Relaxed structures: Fm-3m MgS(100) on P-31m PbSb2O6(10-12)

4 cells of MgS(100) on 1 of PbSb2O6(10-12), with [001] along [1-210]; the film is strained by +2.8% and +2.6% in the plane and −1.3% along its normal. The learned potential PET-MAD placed the film on the substrate, for up to three pairs of terminations. DFT then relaxed up to 6 Å on each side of the interface, with the rest of the substrate held and the rest of the film rigid, and the same atoms of each slab alone.

The interface (28 Mg, 48 O, 8 Pb, 28 S and 16 Sb atoms), relaxed in r2SCAN+rVV10:
128
Lattice="5.3133 0 0 0 10.6449 0 0 0 50.4" pbc="T T F"
O 2.01 6.441 7.635
O 3.21 9.744 7.556
Sb 2.952 7.926 8.227
O 1.049 0.902 8.359
Pb 2.6 4.227 8.691
O 4.58 7.273 8.836
O 3.675 1.866 8.929
Sb 2.655 0.141 9.193
O 2.054 8.884 9.682
O 0.671 3.404 9.832
Sb 0.031 1.456 9.95
O 4.318 10.419 10.247
O 3.611 4.772 10.763
O 1.678 0.772 10.853
Pb 5.303 8.169 10.851
O 1.007 5.769 11.32
Sb 0 4.079 11.617
O 4.684 2.213 11.7
O 3.289 7.26 12.22
Sb 2.641 5.4 12.421
O 1.64 3.695 12.692
O 1.008 8.787 13.099
Pb 2.657 1.4 13.178
O 4.305 4.657 13.257
O 3.664 9.747 13.657
Sb 2.657 8.048 13.949
O 2.016 6.166 14.135
O 0.641 0.611 14.534
Sb 0 9.374 14.72
O 4.305 7.675 15.012
O 3.664 2.12 15.412
Pb 0 5.378 15.491
O 1.649 8.635 15.57
O 1.008 3.08 15.97
Sb 0 1.381 16.262
O 4.672 10.144 16.447
O 3.297 4.589 16.847
Sb 2.657 2.707 17.033
O 1.649 1.008 17.325
O 1.008 6.099 17.724
Pb 2.657 9.356 17.803
O 4.305 1.968 17.883
O 3.664 7.058 18.282
Sb 2.657 5.359 18.574
O 2.016 3.477 18.76
O 0.641 8.567 19.16
Sb 0 6.685 19.345
O 4.305 4.986 19.637
O 3.664 10.077 20.037
Pb 0 2.689 20.116
O 1.649 5.946 20.195
O 1.024 0.385 20.542
Sb 0.008 9.345 20.856
O 4.662 7.478 21.057
O 3.23 1.93 21.549
Sb 2.649 0.051 21.641
O 1.621 9.008 22.005
O 4.341 10.016 22.446
O 0.917 3.269 22.505
Pb 2.831 6.739 22.587
O 3.598 4.322 23.01
Sb 2.577 2.611 23.333
O 1.988 0.685 23.418
O 0.88 5.634 23.876
Sb 5.219 3.917 24.096
O 4.364 7.821 24.111
O 4.2 2.239 24.376
Pb 0.16 10.022 24.501
O 1.49 3.069 25.017
Sb 0.124 6.791 25.278
O 1.52 8.091 25.398
O 4.38 5.117 25.563
Mg 1.619 2.745 27.051
S 4.365 8.07 27.35
S 1.652 0.138 27.371
S 1.543 5.457 27.365
Mg 1.846 8.232 27.365
S 4.275 2.614 27.482
Mg 4.074 5.054 27.52
Mg 4.272 0.16 27.617
S 1.666 8.071 29.945
Mg 1.628 0.131 29.951
Mg 4.287 2.712 29.984
S 1.623 2.759 29.964
Mg 1.567 5.403 29.951
S 4.242 5.404 29.981
Mg 4.337 8.001 29.989
S 4.292 10.639 30.031
S 1.627 0.067 32.538
Mg 4.284 0.067 32.538
Mg 1.627 2.728 32.538
S 4.284 2.728 32.538
S 1.627 5.389 32.538
Mg 4.284 5.389 32.538
Mg 1.627 8.05 32.538
S 4.284 8.05 32.538
Mg 1.627 0.067 35.095
S 4.284 0.067 35.095
S 1.627 2.728 35.095
Mg 4.284 2.728 35.095
Mg 1.627 5.389 35.095
S 4.284 5.389 35.095
S 1.627 8.05 35.095
Mg 4.284 8.05 35.095
S 1.627 0.067 37.652
Mg 4.284 0.067 37.652
Mg 1.627 2.728 37.652
S 4.284 2.728 37.652
S 1.627 5.389 37.652
Mg 4.284 5.389 37.652
Mg 1.627 8.05 37.652
S 4.284 8.05 37.652
S 4.283 0.063 40.181
S 1.627 2.725 40.181
S 4.283 5.386 40.181
S 1.627 8.047 40.181
Mg 1.63 0.068 40.252
Mg 4.287 2.729 40.252
Mg 1.63 5.39 40.252
Mg 4.287 8.051 40.252
Mg 4.284 0.068 42.657
Mg 1.628 2.73 42.657
Mg 4.284 5.391 42.657
Mg 1.628 8.052 42.657
S 1.627 0.064 42.833
S 4.284 2.725 42.833
S 1.627 5.386 42.833
S 4.284 8.048 42.833

The strained slab of Fm-3m MgS(100) alone (28 Mg and 28 S atoms), relaxed in r2SCAN+rVV10:
56
Lattice="5.3133 0 0 0 10.6449 0 0 0 28.8" pbc="T T F"
S 1.623 0.082 6.663
S 4.279 2.743 6.663
S 1.623 5.405 6.663
S 4.279 8.066 6.663
Mg 4.279 0.085 6.838
Mg 1.622 2.746 6.838
Mg 4.279 5.407 6.838
Mg 1.622 8.069 6.838
Mg 1.623 0.084 9.243
Mg 4.28 2.745 9.243
Mg 1.623 5.406 9.243
Mg 4.28 8.067 9.243
S 4.279 0.082 9.314
S 1.623 2.743 9.314
S 4.279 5.405 9.314
S 1.623 8.066 9.314
S 1.623 0.085 11.843
Mg 4.279 0.085 11.843
Mg 1.623 2.746 11.843
S 4.279 2.746 11.843
S 1.623 5.407 11.843
Mg 4.279 5.407 11.843
Mg 1.623 8.069 11.843
S 4.279 8.069 11.843
Mg 1.623 0.085 14.4
S 4.279 0.085 14.4
S 1.623 2.746 14.4
Mg 4.279 2.746 14.4
Mg 1.623 5.407 14.4
S 4.279 5.407 14.4
S 1.623 8.069 14.4
Mg 4.279 8.069 14.4
S 1.623 0.085 16.957
Mg 4.279 0.085 16.957
Mg 1.623 2.746 16.957
S 4.279 2.746 16.957
S 1.623 5.407 16.957
Mg 4.279 5.407 16.957
Mg 1.623 8.069 16.957
S 4.279 8.069 16.957
S 4.279 0.082 19.486
S 1.622 2.743 19.486
S 4.279 5.404 19.486
S 1.622 8.065 19.486
Mg 1.626 0.086 19.557
Mg 4.283 2.747 19.557
Mg 1.626 5.408 19.557
Mg 4.283 8.069 19.557
Mg 4.28 0.086 21.962
Mg 1.623 2.748 21.962
Mg 4.28 5.409 21.962
Mg 1.623 8.07 21.962
S 1.623 0.082 22.137
S 4.279 2.744 22.137
S 1.623 5.405 22.137
S 4.279 8.066 22.137
